Relaxed structures from a DFT study of Ti on Si's site at the Si core of the basal 90° Shockley partial in SiC (P63mc)

They can include metastable forms and reference structures, such as a clean host or a free molecule. Learned potentials proposed many of the starting structures, and made any amorphous part.

The defect in the dipole's cell (C448Si447Ti, charge -2), relaxed in r2SCAN:
896
Lattice="19.5304 -20.1947 -1.4829 17.7455 20.1947 1.5496 0 0 12.3107" pbc="T T T"
C 7.015 -2.982 -0.083
Si 5.338 -2.254 -0.099
C 19.114 -17.968 -0.012
Si 20.906 -17.343 -0.02
C 15.696 -15.425 0.009
C 20.989 -15.448 -0.001
Si 17.464 -14.803 0.008
Si 22.779 -14.822 0.001
C 17.502 -12.908 0.022
C 22.818 -12.916 0.024
Si 15.736 -12.281 0.025
Si 21.043 -12.282 0.024
Si 26.39 -12.305 0.044
C 10.428 -10.424 0.028
C 15.736 -10.399 0.038
C 21.054 -10.387 0.038
C 26.401 -10.389 0.048
Si 13.961 -9.786 0.038
Si 19.272 -9.758 0.041
Si 24.622 -9.736 0.044
C 8.648 -7.958 0.006
Si 10.42 -7.364 0.038
C 31.83 -5.321 0.043
Si 6.938 -4.857 -0.031
Si 28.191 -4.555 0.041
C 33.77 -2.814 0.023
C 28.188 -2.59 0.024
Si 32.002 -2.146 0.023
C 13.939 -7.905 0.052
C 19.249 -7.862 0.055
C 24.618 -7.821 0.053
C 29.981 -7.825 0.055
Si 15.694 -7.262 0.058
Si 21.022 -7.224 0.056
Si 26.404 -7.159 0.054
C 10.412 -5.513 0.061
C 15.64 -5.377 0.078
C 20.963 -5.335 0.069
C 26.389 -5.244 0.06
Si 12.137 -4.823 0.081
Si 17.388 -4.727 0.078
Si 22.734 -4.678 0.069
C 12.081 -2.937 0.126
C 17.265 -2.835 0.095
C 22.59 -2.79 0.088
Si 15.474 -2.22 0.111
Si 20.774 -2.181 0.09
Si 26.201 -2.041 0.087
C 15.239 -0.334 0.137
C 20.534 -0.3 0.1
C 25.767 -0.216 0.144
Si 18.745 0.324 0.103
Si 24.007 0.365 0.102
Si 10.319 -2.41 0.153
Si 13.418 0.278 0.188
C 9.894 -0.576 0.449
C 8.309 -0.56 1.101
Si 7.892 -2.394 1.442
C 2.941 -0.317 1.425
Si 4.764 0.294 1.373
C 4.943 2.186 1.436
Si 6.779 2.771 1.441
Si 18.25 -17.333 1.53
C 23.661 -15.467 1.536
C 18.335 -15.44 1.543
Si 20.113 -14.81 1.542
Si 7.768 -7.357 1.539
C 7.782 -5.499 1.522
C 4.446 -2.877 1.452
Si 2.723 -2.214 1.46
C 34.906 -0.291 1.536
C 29.684 -0.191 1.486
Si 36.697 0.333 1.529
Si 31.437 0.378 1.523
C 31.6 2.274 1.546
Si 33.364 2.878 1.547
C 6.822 4.68 1.495
Si 10.432 10.446 1.544
C 15.806 12.309 1.535
C 21.103 12.281 1.535
Si 17.589 12.932 1.532
Si 22.874 12.883 1.536
Si 12.249 12.978 1.535
C 17.654 14.823 1.514
C 22.913 14.761 1.514
Si 14.113 15.487 1.518
Si 19.442 15.451 1.507
C 19.568 17.349 1.479
Si 17.824 17.996 1.487
Si 14.833 -14.783 1.55
C 14.859 -12.897 1.562
C 20.155 -12.91 1.56
C 25.491 -12.939 1.576
Si 13.09 -12.282 1.564
Si 18.384 -12.283 1.563
Si 23.714 -12.287 1.567
C 13.088 -10.412 1.574
C 18.389 -10.393 1.577
C 23.727 -10.383 1.58
Si 11.312 -9.817 1.57
Si 16.612 -9.767 1.58
Si 21.944 -9.747 1.58
Si 27.293 -9.735 1.589
C 11.301 -7.952 1.578
C 16.586 -7.877 1.595
C 21.928 -7.845 1.593
C 27.3 -7.81 1.592
Si 13.052 -7.304 1.593
Si 18.35 -7.242 1.597
Si 23.709 -7.196 1.594
Si 29.085 -7.157 1.59
C 13.016 -5.429 1.616
C 18.289 -5.355 1.613
C 23.664 -5.302 1.604
C 29.102 -5.229 1.583
Si 9.543 -4.922 1.601
Si 14.749 -4.755 1.622
Si 20.049 -4.709 1.612
Si 30.936 -4.652 1.576
Si 25.449 -4.627 1.604
C 14.644 -2.861 1.649
C 19.915 -2.819 1.627
C 31.024 -2.76 1.561
C 25.343 -2.739 1.628
Si 18.113 -2.2 1.635
Si 34.69 -2.184 1.554
Si 23.476 -2.143 1.621
Si 29.225 -2.028 1.55
C 17.893 -0.316 1.645
C 23.175 -0.273 1.642
Si 21.393 0.338 1.633
C 10.505 2.086 1.645
C 15.924 2.203 1.637
C 21.233 2.233 1.615
C 26.43 2.381 1.602
Si 12.297 2.771 1.64
Si 17.689 2.838 1.622
Si 22.981 2.871 1.608
Si 28.167 3.002 1.556
C 12.232 4.674 1.598
C 17.606 4.728 1.598
C 22.913 4.76 1.592
C 28.179 4.862 1.564
Si 8.627 5.293 1.559
Si 14.017 5.334 1.595
Si 19.374 5.365 1.592
Si 24.665 5.415 1.585
Si 29.947 5.438 1.563
C 8.637 7.224 1.553
C 13.99 7.241 1.574
C 19.335 7.259 1.575
C 24.641 7.293 1.575
C 29.955 7.313 1.573
Si 12.204 7.869 1.567
Si 17.557 7.88 1.572
Si 22.87 7.888 1.573
Si 28.178 7.907 1.573
C 12.209 9.779 1.55
C 17.551 9.771 1.555
C 22.857 9.763 1.56
Si 15.778 10.409 1.551
Si 21.091 10.394 1.554
Si 26.398 10.37 1.566
C 9.558 -3.091 1.663
Si 12.863 -2.262 1.674
Si 16.09 0.309 1.666
Si 26.653 0.513 1.686
C 12.568 -0.379 1.755
Si 10.7 0.185 1.887
Si 7.493 0.207 2.75
C 5.625 -0.359 2.882
Si 6.938 -4.857 3.046
C 7.015 -2.982 2.995
Si 5.339 -2.254 2.979
Si 2.082 0.322 2.975
Si 28.82 0.528 2.99
C 7.685 2.107 2.97
C 2.249 2.215 2.995
Si 4.059 2.83 2.984
Si 5.932 5.339 3.035
C 20.297 14.806 3.05
Si 22.076 15.42 3.044
C 16.917 17.362 3.033
C 19.114 -17.968 3.066
Si 20.906 -17.343 3.057
C 15.695 -15.426 3.086
C 20.989 -15.448 3.077
Si 17.464 -14.803 3.086
Si 22.779 -14.822 3.079
C 17.502 -12.908 3.1
C 22.818 -12.916 3.101
Si 15.736 -12.281 3.103
Si 21.043 -12.282 3.102
Si 26.39 -12.305 3.122
C 10.428 -10.424 3.107
C 15.736 -10.399 3.116
C 21.054 -10.387 3.116
C 26.401 -10.389 3.125
Si 13.961 -9.786 3.116
Si 19.272 -9.758 3.119
Si 24.621 -9.736 3.122
C 8.648 -7.958 3.084
C 13.939 -7.905 3.13
C 19.249 -7.862 3.133
C 24.618 -7.822 3.131
C 29.978 -7.821 3.129
Si 10.42 -7.364 3.116
Si 15.694 -7.262 3.136
Si 21.022 -7.224 3.134
Si 26.404 -7.161 3.133
C 10.412 -5.513 3.138
C 20.964 -5.336 3.147
C 31.826 -5.318 3.116
C 26.388 -5.247 3.139
Si 22.736 -4.682 3.147
Si 28.188 -4.554 3.12
C 33.759 -2.813 3.095
C 28.18 -2.588 3.106
Si 31.985 -2.145 3.093
C 32.275 -0.264 3.066
Si 34.054 0.346 3.075
C 34.218 2.24 3.084
C 23.854 2.259 3.149
C 29.014 2.395 3.087
Si 9.542 2.695 3.137
Si 25.572 2.945 3.14
Si 30.766 2.931 3.087
C 9.526 4.629 3.116
C 14.929 4.712 3.139
C 20.267 4.74 3.133
C 25.543 4.82 3.125
C 30.817 4.813 3.1
Si 11.318 5.301 3.128
Si 16.704 5.355 3.133
Si 22.028 5.377 3.128
Si 27.301 5.449 3.107
C 11.31 7.223 3.107
C 16.668 7.253 3.113
C 21.992 7.266 3.113
C 27.294 7.318 3.111
Si 9.531 7.873 3.093
Si 14.884 7.875 3.11
Si 20.219 7.881 3.111
Si 25.519 7.9 3.112
C 9.538 9.793 3.082
C 14.884 9.772 3.093
C 20.208 9.767 3.095
C 25.511 9.766 3.106
Si 13.107 10.42 3.088
Si 18.44 10.403 3.091
Si 23.74 10.379 3.097
C 13.134 12.327 3.075
C 18.462 12.298 3.073
C 23.741 12.255 3.08
Si 14.926 12.946 3.072
Si 20.238 12.916 3.071
C 14.99 14.838 3.058
Si 16.789 15.466 3.051
C 15.639 -5.378 3.156
Si 12.137 -4.824 3.159
Si 17.387 -4.728 3.156
C 12.08 -2.937 3.204
C 17.263 -2.836 3.173
C 22.606 -2.794 3.16
Si 10.319 -2.41 3.231
Si 15.472 -2.22 3.189
Si 20.781 -2.182 3.163
Si 26.214 -2.049 3.158
C 15.237 -0.334 3.214
C 20.542 -0.301 3.17
C 25.797 -0.217 3.218
Si 18.749 0.323 3.177
Si 24.024 0.362 3.181
C 13.235 2.171 3.191
C 18.59 2.217 3.161
Si 15.01 2.819 3.171
Si 20.347 2.851 3.151
Si 13.417 0.278 3.266
C 9.894 -0.576 3.527
C 8.309 -0.56 4.179
C 4.446 -2.877 4.53
Si 7.892 -2.394 4.52
Si 2.723 -2.214 4.538
C 2.942 -0.317 4.503
Si 4.764 0.294 4.451
C 4.943 2.186 4.514
Si 6.779 2.771 4.519
C 18.024 19.892 4.548
Si 18.249 -17.334 4.608
C 23.661 -15.467 4.614
C 18.334 -15.44 4.621
Si 14.831 -14.786 4.628
Si 20.112 -14.81 4.62
C 14.858 -12.899 4.64
C 20.154 -12.911 4.638
Si 13.089 -12.284 4.642
Si 18.384 -12.283 4.641
Si 23.714 -12.287 4.645
Si 11.312 -9.817 4.648
Si 7.768 -7.357 4.616
C 7.781 -5.499 4.6
C 31.022 -2.759 4.637
Si 34.689 -2.184 4.626
Si 29.222 -2.03 4.628
C 34.904 -0.291 4.614
C 29.664 -0.189 4.552
Si 36.696 0.333 4.607
Si 31.428 0.379 4.596
C 31.597 2.273 4.623
Si 33.362 2.877 4.624
Si 28.166 2.999 4.634
C 6.822 4.68 4.573
C 28.179 4.859 4.642
Si 8.627 5.293 4.637
Si 29.946 5.437 4.641
C 8.637 7.224 4.631
Si 12.203 7.869 4.644
Si 17.558 7.88 4.649
Si 22.87 7.888 4.65
C 12.208 9.78 4.628
C 17.552 9.771 4.633
C 22.857 9.763 4.637
Si 10.431 10.447 4.62
Si 15.779 10.408 4.628
Si 21.091 10.393 4.631
Si 26.398 10.37 4.644
C 15.807 12.308 4.612
C 21.103 12.281 4.613
Si 17.589 12.931 4.609
Si 22.874 12.883 4.614
Si 12.248 12.98 4.611
C 17.655 14.823 4.592
C 22.913 14.761 4.592
Si 14.11 15.488 4.593
Si 19.443 15.451 4.585
C 19.57 17.348 4.557
Si 17.826 17.996 4.564
C 25.491 -12.939 4.654
C 13.087 -10.413 4.652
C 18.389 -10.394 4.655
C 23.727 -10.383 4.658
Si 16.612 -9.768 4.658
Si 21.944 -9.748 4.658
Si 27.294 -9.735 4.668
C 11.301 -7.952 4.656
C 16.586 -7.877 4.672
C 21.928 -7.846 4.671
C 27.3 -7.811 4.67
Si 13.052 -7.304 4.67
Si 18.35 -7.242 4.675
Si 23.709 -7.197 4.673
Si 29.085 -7.158 4.667
C 13.016 -5.429 4.694
C 18.289 -5.355 4.69
C 23.664 -5.302 4.684
C 29.102 -5.23 4.659
Si 9.543 -4.922 4.679
Si 14.749 -4.755 4.699
Si 20.049 -4.709 4.689
Si 30.936 -4.652 4.653
Si 25.449 -4.628 4.682
C 9.558 -3.091 4.741
C 14.644 -2.861 4.727
C 19.916 -2.819 4.699
C 25.342 -2.739 4.688
Si 18.113 -2.2 4.709
Si 23.476 -2.143 4.699
C 17.894 -0.315 4.718
C 23.171 -0.274 4.713
Si 16.09 0.309 4.741
Si 21.39 0.338 4.706
C 10.505 2.085 4.723
C 15.924 2.203 4.713
C 21.232 2.233 4.691
C 26.427 2.38 4.682
Si 12.297 2.771 4.718
Si 17.689 2.838 4.697
Si 22.98 2.871 4.685
C 12.233 4.674 4.676
C 17.606 4.728 4.674
C 22.913 4.76 4.668
Si 14.017 5.334 4.673
Si 19.374 5.365 4.668
Si 24.665 5.416 4.663
C 13.99 7.241 4.651
C 19.336 7.259 4.652
C 24.641 7.293 4.653
C 29.954 7.312 4.651
Si 28.178 7.907 4.651
Si 12.863 -2.262 4.752
C 12.568 -0.379 4.833
Si 26.632 0.515 4.795
Si 10.7 0.185 4.965
Si 7.493 0.207 5.828
C 5.625 -0.359 5.96
C 7.685 2.107 6.047
C 19.113 -17.969 6.143
Si 20.906 -17.344 6.135
Si 6.938 -4.857 6.124
C 7.015 -2.982 6.072
Si 5.339 -2.255 6.057
C 32.265 -0.263 6.142
Si 2.082 0.322 6.053
Si 28.803 0.519 6.069
C 2.249 2.215 6.073
Si 4.059 2.83 6.062
Si 5.932 5.339 6.113
Si 14.926 12.946 6.148
Si 20.238 12.916 6.148
C 14.99 14.839 6.133
C 20.297 14.806 6.128
Si 22.076 15.42 6.122
Si 16.789 15.466 6.127
C 16.916 17.362 6.107
C 15.693 -15.427 6.164
C 20.989 -15.448 6.155
Si 17.463 -14.804 6.163
Si 22.779 -14.822 6.157
C 17.501 -12.909 6.177
C 22.818 -12.916 6.179
Si 15.735 -12.283 6.181
Si 21.043 -12.282 6.179
Si 26.39 -12.305 6.2
C 10.428 -10.425 6.184
C 15.736 -10.4 6.193
C 21.054 -10.387 6.194
C 26.401 -10.389 6.204
Si 13.961 -9.787 6.194
Si 19.273 -9.758 6.197
Si 24.622 -9.736 6.2
C 8.648 -7.958 6.161
C 13.939 -7.905 6.207
C 19.249 -7.862 6.211
C 24.618 -7.822 6.21
C 29.981 -7.826 6.204
Si 10.42 -7.364 6.194
Si 15.694 -7.262 6.214
Si 21.022 -7.224 6.212
Si 26.404 -7.16 6.211
C 10.412 -5.513 6.216
C 15.64 -5.377 6.233
C 20.963 -5.335 6.225
C 31.83 -5.321 6.189
C 26.389 -5.246 6.217
Si 12.137 -4.824 6.236
Si 17.388 -4.727 6.233
Si 22.735 -4.679 6.226
Si 28.19 -4.557 6.2
C 17.265 -2.835 6.25
C 22.593 -2.79 6.233
C 33.768 -2.814 6.166
C 28.187 -2.591 6.188
Si 20.775 -2.181 6.237
Si 31.999 -2.147 6.163
Si 26.204 -2.048 6.23
C 20.534 -0.3 6.242
Si 34.048 0.347 6.151
C 18.587 2.218 6.237
C 34.216 2.239 6.161
C 23.847 2.263 6.229
C 29.007 2.386 6.165
Si 9.542 2.695 6.214
Si 15.01 2.819 6.248
Si 20.343 2.852 6.227
Si 25.567 2.945 6.22
Si 30.762 2.926 6.166
C 9.526 4.629 6.194
C 14.929 4.711 6.216
C 20.265 4.741 6.209
C 25.541 4.819 6.204
C 30.814 4.808 6.178
Si 11.318 5.3 6.206
Si 16.705 5.354 6.21
Si 22.026 5.381 6.203
Si 27.3 5.446 6.186
C 11.31 7.223 6.185
C 16.668 7.253 6.191
C 21.991 7.268 6.19
C 27.293 7.315 6.189
Si 9.531 7.873 6.17
Si 14.884 7.874 6.187
Si 20.219 7.882 6.188
Si 25.519 7.899 6.19
C 9.538 9.793 6.159
C 14.884 9.772 6.17
C 20.208 9.767 6.173
C 25.511 9.765 6.183
Si 13.107 10.42 6.164
Si 18.44 10.403 6.169
Si 23.74 10.379 6.174
C 13.134 12.327 6.15
C 18.462 12.298 6.151
C 23.741 12.255 6.157
C 12.081 -2.937 6.281
Si 10.319 -2.41 6.308
Si 15.474 -2.219 6.266
C 15.239 -0.334 6.292
C 25.757 -0.218 6.29
Si 13.418 0.278 6.343
Si 18.745 0.324 6.251
Si 23.998 0.367 6.259
C 13.236 2.171 6.268
C 9.894 -0.576 6.604
C 8.309 -0.56 7.257
Si 4.764 0.294 7.528
C 4.445 -2.877 7.608
Si 7.892 -2.394 7.598
Si 2.722 -2.214 7.615
C 2.941 -0.317 7.581
C 29.65 -0.193 7.64
C 4.943 2.186 7.592
Si 6.779 2.771 7.596
C 19.568 17.349 7.634
Si 17.824 17.996 7.641
C 18.023 19.892 7.625
Si 18.249 -17.334 7.685
C 23.661 -15.467 7.691
C 18.334 -15.441 7.699
Si 14.829 -14.788 7.706
Si 20.112 -14.81 7.697
C 14.857 -12.9 7.717
C 20.154 -12.911 7.715
C 25.491 -12.939 7.732
Si 13.089 -12.284 7.719
Si 18.383 -12.283 7.718
Si 23.715 -12.287 7.723
C 13.087 -10.413 7.729
C 18.389 -10.394 7.732
C 23.728 -10.382 7.736
Si 11.312 -9.817 7.726
Si 16.612 -9.768 7.735
Si 21.944 -9.748 7.736
Si 27.294 -9.734 7.746
C 11.301 -7.952 7.733
C 16.586 -7.877 7.75
C 21.928 -7.846 7.749
C 27.302 -7.809 7.748
Si 7.768 -7.357 7.694
Si 13.052 -7.304 7.748
Si 29.09 -7.162 7.741
C 7.781 -5.499 7.677
C 29.115 -5.245 7.728
Si 30.945 -4.654 7.726
C 25.287 -2.753 7.715
C 31.06 -2.764 7.698
Si 34.688 -2.184 7.705
Si 29.271 -2.049 7.705
C 34.901 -0.291 7.69
Si 36.695 0.333 7.684
Si 31.419 0.376 7.678
C 31.594 2.27 7.701
Si 33.36 2.875 7.702
Si 28.162 2.987 7.715
C 6.822 4.68 7.65
C 22.908 4.768 7.743
C 28.176 4.851 7.721
Si 8.627 5.293 7.715
Si 19.374 5.365 7.746
Si 24.663 5.416 7.741
Si 29.944 5.432 7.72
C 8.637 7.224 7.708
C 13.99 7.241 7.729
C 19.336 7.259 7.729
C 24.64 7.293 7.731
C 29.953 7.309 7.729
Si 12.204 7.868 7.722
Si 17.558 7.88 7.727
Si 22.869 7.887 7.728
Si 28.178 7.906 7.729
C 12.209 9.779 7.705
C 17.551 9.771 7.71
C 22.857 9.763 7.715
Si 10.432 10.445 7.696
Si 15.778 10.409 7.706
Si 21.091 10.393 7.709
Si 26.398 10.37 7.722
C 15.806 12.309 7.69
C 21.103 12.281 7.691
Si 17.589 12.932 7.687
Si 22.874 12.882 7.691
Si 12.249 12.978 7.686
C 17.654 14.823 7.669
C 22.913 14.761 7.669
Si 14.112 15.487 7.668
Si 19.442 15.451 7.662
Si 18.35 -7.241 7.752
Si 23.709 -7.197 7.751
C 13.016 -5.429 7.771
C 18.289 -5.355 7.768
C 23.661 -5.304 7.762
Si 9.543 -4.922 7.756
Si 14.749 -4.755 7.777
Si 20.049 -4.708 7.767
Si 25.443 -4.623 7.756
C 9.558 -3.091 7.819
C 14.644 -2.861 7.804
C 19.917 -2.817 7.779
Si 12.863 -2.262 7.829
Si 18.114 -2.199 7.788
Si 23.46 -2.136 7.774
C 17.894 -0.314 7.797
C 23.142 -0.268 7.787
Si 16.091 0.309 7.82
Si 21.373 0.341 7.78
C 10.505 2.086 7.8
C 15.924 2.203 7.791
C 21.223 2.236 7.767
C 26.423 2.373 7.76
Si 12.298 2.771 7.796
Si 17.689 2.838 7.775
Si 22.967 2.884 7.76
C 12.233 4.674 7.754
C 17.606 4.728 7.752
Si 14.017 5.334 7.75
C 12.568 -0.378 7.91
Si 26.584 0.492 7.864
Si 10.701 0.185 8.043
Si 7.493 0.207 8.905
C 5.625 -0.359 9.037
Si 5.338 -2.255 9.134
Si 2.081 0.322 9.13
C 7.686 2.107 9.125
Si 4.059 2.829 9.139
C 19.114 -17.969 9.221
Si 20.906 -17.344 9.212
C 15.694 -15.427 9.242
C 20.989 -15.448 9.232
Si 17.463 -14.804 9.24
Si 22.779 -14.822 9.234
C 8.648 -7.958 9.239
Si 6.938 -4.857 9.202
C 7.015 -2.982 9.15
C 33.766 -2.814 9.25
Si 31.996 -2.148 9.248
C 32.266 -0.264 9.22
Si 34.048 0.346 9.229
Si 28.788 0.494 9.181
C 2.249 2.215 9.151
C 34.216 2.239 9.238
C 29 2.371 9.245
Si 30.757 2.918 9.244
Si 5.932 5.339 9.191
Si 9.531 7.873 9.248
C 9.539 9.794 9.237
C 14.884 9.773 9.248
Si 13.107 10.42 9.242
Si 18.44 10.403 9.246
C 13.133 12.328 9.228
C 18.462 12.299 9.228
C 23.741 12.255 9.235
Si 14.925 12.947 9.226
Si 20.238 12.916 9.226
C 14.988 14.84 9.211
C 20.296 14.806 9.205
Si 22.075 15.42 9.2
Si 16.788 15.466 9.205
C 16.915 17.362 9.185
C 17.502 -12.908 9.255
C 22.818 -12.916 9.257
Si 15.735 -12.282 9.258
Si 21.043 -12.282 9.257
Si 26.391 -12.305 9.277
C 10.428 -10.425 9.261
C 15.736 -10.4 9.27
C 21.053 -10.387 9.272
C 26.402 -10.389 9.281
Si 13.961 -9.786 9.271
Si 19.272 -9.758 9.274
Si 24.623 -9.734 9.277
C 13.939 -7.905 9.285
C 19.249 -7.862 9.288
C 24.622 -7.818 9.287
C 29.98 -7.823 9.285
Si 10.42 -7.364 9.271
Si 15.694 -7.262 9.291
Si 21.022 -7.224 9.29
Si 26.409 -7.151 9.288
C 10.412 -5.513 9.294
C 15.64 -5.377 9.311
C 20.962 -5.335 9.303
C 31.829 -5.318 9.271
C 26.401 -5.223 9.294
Si 12.138 -4.823 9.314
Si 17.388 -4.727 9.311
Si 22.734 -4.68 9.303
Si 28.239 -4.559 9.274
C 17.266 -2.835 9.328
C 22.597 -2.791 9.315
C 28.377 -2.66 9.255
Si 15.474 -2.219 9.344
Si 20.777 -2.179 9.318
Ti 26.314 -2.015 9.323
C 20.534 -0.297 9.326
Si 18.744 0.324 9.333
Si 23.939 0.401 9.337
C 13.236 2.171 9.346
C 18.586 2.218 9.317
C 23.821 2.288 9.304
Si 9.542 2.695 9.292
Si 15.011 2.819 9.327
Si 20.342 2.853 9.307
Si 25.559 2.937 9.299
C 9.527 4.629 9.271
C 14.929 4.711 9.294
C 20.265 4.741 9.288
C 25.539 4.816 9.28
C 30.811 4.803 9.256
Si 11.318 5.301 9.284
Si 16.705 5.354 9.288
Si 22.025 5.381 9.283
Si 27.298 5.444 9.263
C 11.31 7.223 9.262
C 16.669 7.253 9.269
C 21.991 7.268 9.269
C 27.293 7.314 9.266
Si 14.884 7.875 9.265
Si 20.219 7.882 9.266
Si 25.519 7.899 9.268
C 20.208 9.767 9.251
C 25.511 9.765 9.261
Si 23.739 10.379 9.252
C 12.081 -2.937 9.359
Si 10.319 -2.41 9.386
C 15.239 -0.334 9.37
C 25.656 -0.131 9.377
Si 13.418 0.278 9.421
C 9.894 -0.576 9.682
C 8.309 -0.56 10.335
Si 4.764 0.294 10.606
C 4.445 -2.877 10.686
Si 7.892 -2.394 10.675
Si 2.722 -2.214 10.693
C 2.941 -0.317 10.658
C 29.67 -0.194 10.729
C 4.943 2.186 10.669
Si 6.779 2.771 10.674
C 6.822 4.68 10.728
C 17.654 14.824 10.747
C 22.913 14.761 10.747
Si 14.112 15.488 10.749
Si 19.442 15.451 10.74
C 19.568 17.349 10.712
Si 17.824 17.996 10.719
C 18.023 19.892 10.702
Si 18.25 -17.333 10.763
C 23.661 -15.467 10.769
C 18.335 -15.44 10.776
Si 14.832 -14.784 10.783
Si 20.113 -14.81 10.775
C 14.859 -12.897 10.795
C 20.154 -12.91 10.793
C 25.491 -12.939 10.809
Si 13.09 -12.283 10.796
Si 18.384 -12.283 10.796
Si 23.715 -12.286 10.8
C 13.088 -10.412 10.807
C 18.389 -10.393 10.81
C 23.728 -10.382 10.812
Si 11.312 -9.817 10.803
Si 16.612 -9.768 10.812
Si 21.944 -9.747 10.813
Si 27.294 -9.734 10.822
C 11.301 -7.952 10.811
C 16.586 -7.877 10.827
C 21.928 -7.846 10.826
C 27.302 -7.808 10.826
Si 7.768 -7.357 10.772
Si 13.052 -7.304 10.825
Si 18.35 -7.241 10.83
Si 23.709 -7.196 10.827
Si 29.09 -7.161 10.826
C 7.782 -5.499 10.755
C 13.016 -5.429 10.849
C 18.289 -5.355 10.846
C 23.661 -5.303 10.836
C 29.115 -5.243 10.824
Si 9.543 -4.922 10.834
Si 20.049 -4.708 10.845
Si 30.946 -4.654 10.814
Si 25.441 -4.62 10.841
C 31.061 -2.765 10.81
Si 34.689 -2.184 10.786
Si 29.274 -2.045 10.786
C 34.904 -0.291 10.767
Si 36.696 0.333 10.761
Si 31.429 0.376 10.761
C 31.597 2.271 10.779
C 26.427 2.376 10.836
Si 22.968 2.883 10.846
Si 33.362 2.876 10.78
Si 28.164 2.991 10.793
C 12.233 4.674 10.831
C 17.606 4.728 10.831
C 22.908 4.768 10.828
C 28.178 4.855 10.797
Si 8.627 5.293 10.792
Si 14.017 5.334 10.828
Si 19.374 5.365 10.825
Si 24.663 5.416 10.818
Si 29.945 5.434 10.797
C 8.637 7.224 10.786
C 13.99 7.241 10.807
C 19.336 7.259 10.808
C 24.64 7.293 10.808
C 29.954 7.311 10.806
Si 12.204 7.869 10.8
Si 17.558 7.88 10.805
Si 22.869 7.887 10.806
Si 28.178 7.906 10.806
C 12.209 9.78 10.783
C 17.551 9.771 10.788
C 22.857 9.763 10.793
Si 10.432 10.447 10.776
Si 15.778 10.409 10.784
Si 21.091 10.394 10.787
Si 26.398 10.37 10.799
C 15.805 12.309 10.768
C 21.103 12.281 10.768
Si 17.589 12.932 10.764
Si 22.874 12.882 10.769
Si 12.249 12.98 10.766
Si 14.749 -4.755 10.855
C 9.558 -3.091 10.896
C 14.644 -2.861 10.882
C 19.917 -2.817 10.858
C 25.277 -2.748 10.916
Si 12.863 -2.262 10.907
Si 18.114 -2.199 10.867
Si 23.456 -2.134 10.86
C 17.895 -0.314 10.877
C 23.142 -0.268 10.88
Si 16.091 0.309 10.898
Si 21.374 0.341 10.871
Si 26.614 0.493 10.918
C 10.505 2.086 10.878
C 15.924 2.203 10.869
C 21.223 2.236 10.85
Si 12.298 2.771 10.873
Si 17.689 2.838 10.854
C 12.568 -0.378 10.988
Si 10.701 0.185 11.12
Si 7.493 0.207 11.983
C 5.625 -0.359 12.115
Si 2.082 0.322 12.208
C 7.685 2.107 12.203
C 2.249 2.215 12.228
Si 4.059 2.83 12.217
C 32.279 -0.263 12.3
Si 34.055 0.347 12.308
Si 28.805 0.518 12.259
C 34.219 2.24 12.316
C 29.013 2.39 12.322
Si 30.764 2.928 12.321
C 9.526 4.629 12.349
C 30.816 4.811 12.333
Si 5.932 5.339 12.269
Si 27.3 5.448 12.34
C 11.31 7.223 12.34
C 16.668 7.253 12.347
C 21.991 7.269 12.348
C 27.293 7.316 12.344
Si 9.531 7.874 12.326
Si 14.884 7.875 12.343
Si 20.219 7.882 12.344
Si 25.519 7.9 12.345
C 9.539 9.794 12.315
C 14.884 9.773 12.326
C 20.208 9.767 12.328
C 25.511 9.766 12.339
Si 13.107 10.42 12.32
Si 18.44 10.403 12.324
Si 23.739 10.379 12.33
C 13.133 12.328 12.307
C 18.462 12.299 12.306
C 23.741 12.255 12.313
Si 14.925 12.946 12.304
Si 20.238 12.916 12.304
C 14.989 14.84 12.29
C 20.296 14.806 12.283
Si 22.075 15.42 12.277
Si 16.788 15.466 12.284
C 16.916 17.362 12.264
C 13.236 2.171 12.424
C 18.587 2.218 12.396
C 23.849 2.262 12.38
Si 9.542 2.695 12.37
Si 15.01 2.819 12.405
Si 20.343 2.852 12.387
Si 25.57 2.943 12.373
C 14.929 4.712 12.372
C 20.265 4.741 12.368
C 25.542 4.819 12.357
Si 11.318 5.301 12.361
Si 16.705 5.354 12.366
Si 22.026 5.381 12.364
C 18.023 19.892 13.78
